Relaxed structures: GaSb/In0.125Ga0.875As0.3125Sb0.6875 on GaSb(001)

Each layer is strained to the substrate's lattice, and an alloy is one quasirandom cell.

A superlattice of the two layers (As9Ga45In3Sb39), relaxed in r2SCAN:
96
Lattice="8.6394 0 0 0 8.6394 0 0 0 36.1306" pbc="T T T"
Ga 4.326 4.333 0.729
Ga 0.002 4.426 0.673
Ga 8.615 8.539 0.756
Ga 4.362 8.625 0.78
Sb 2.151 4.348 2.242
Sb 6.496 4.346 2.249
Sb 2.162 8.615 2.261
Sb 6.494 8.615 2.324
Ga 2.145 2.164 3.765
Ga 6.505 2.178 3.788
Ga 2.171 6.477 3.816
Ga 6.481 6.462 3.839
Sb 0.01 2.166 5.337
Sb 4.32 2.167 5.3
Sb 0.01 6.475 5.351
Sb 4.32 6.473 5.356
Ga 0.004 0.003 6.875
Ga 4.321 0.013 6.861
Ga 0.006 4.318 6.879
Ga 4.319 4.308 6.866
Sb 2.166 0.005 8.406
Sb 6.478 0.005 8.406
Sb 2.168 4.315 8.401
Sb 6.477 4.315 8.4
Ga 2.167 2.167 9.938
Ga 6.476 2.165 9.943
Ga 2.168 6.473 9.931
Ga 6.475 6.475 9.936
Sb 0.006 2.175 11.461
Sb 4.317 2.165 11.481
Sb 0.005 6.465 11.461
Sb 4.316 6.474 11.478
Ga 0.011 0.003 12.959
Ga 0 4.317 13.027
Ga 4.318 4.32 13.028
Ga 4.306 8.638 13.004
Sb 2.135 0.004 14.532
Sb 6.5 0.002 14.476
Sb 2.159 4.316 14.576
Sb 6.477 4.316 14.568
Ga 6.501 6.525 16.042
Ga 2.14 2.14 16.107
Ga 6.481 2.111 16.057
Ga 2.131 6.499 16.088
Sb 4.337 6.588 17.542
Sb 4.335 2.055 17.594
Sb 8.605 2.139 17.636
Sb 8.612 6.496 17.634
Ga 8.532 4.32 19.135
In 4.436 4.347 19.161
Ga 4.329 8.613 19.227
Ga 8.626 8.636 19.208
Sb 2.061 4.325 20.622
As 2.14 8.618 20.564
As 6.495 8.621 20.587
As 6.593 4.34 20.669
Ga 6.509 2.138 21.926
Ga 2.14 2.04 21.971
Ga 6.574 6.504 22.015
Ga 2.059 6.58 22.027
As 0.01 6.51 23.443
Sb 4.328 2.144 23.452
Sb 8.636 2.132 23.485
Sb 4.301 6.495 23.471
Ga 0.014 4.438 24.879
Ga 0.003 8.524 24.893
Ga 4.308 0.007 25.008
Ga 4.284 4.314 24.987
Sb 6.502 4.402 26.434
Sb 6.521 8.565 26.418
Sb 2.106 0.003 26.505
Sb 2.114 4.317 26.529
Ga 2.137 6.495 28.038
Ga 6.498 6.51 28.007
Ga 2.017 2.143 28.11
In 6.605 2.14 28.084
Sb 4.334 6.575 29.503
Sb 4.236 2.065 29.582
Sb 8.622 6.483 29.575
As 0.07 2.145 29.674
Ga 8.587 4.241 31.037
Ga 0.01 0.064 31.086
In 4.42 4.35 31.143
Ga 4.313 8.612 31.181
As 6.519 0.007 32.474
As 2.126 8.621 32.506
Sb 2.054 4.335 32.607
As 6.634 4.313 32.566
Ga 6.519 2.133 33.843
Ga 2.142 2.032 33.922
Ga 6.619 6.509 33.888
Ga 2.026 6.603 33.995
Sb 4.346 6.504 35.34
Sb 4.348 2.136 35.373
Sb 8.629 2.118 35.428
As 8.617 6.529 35.413
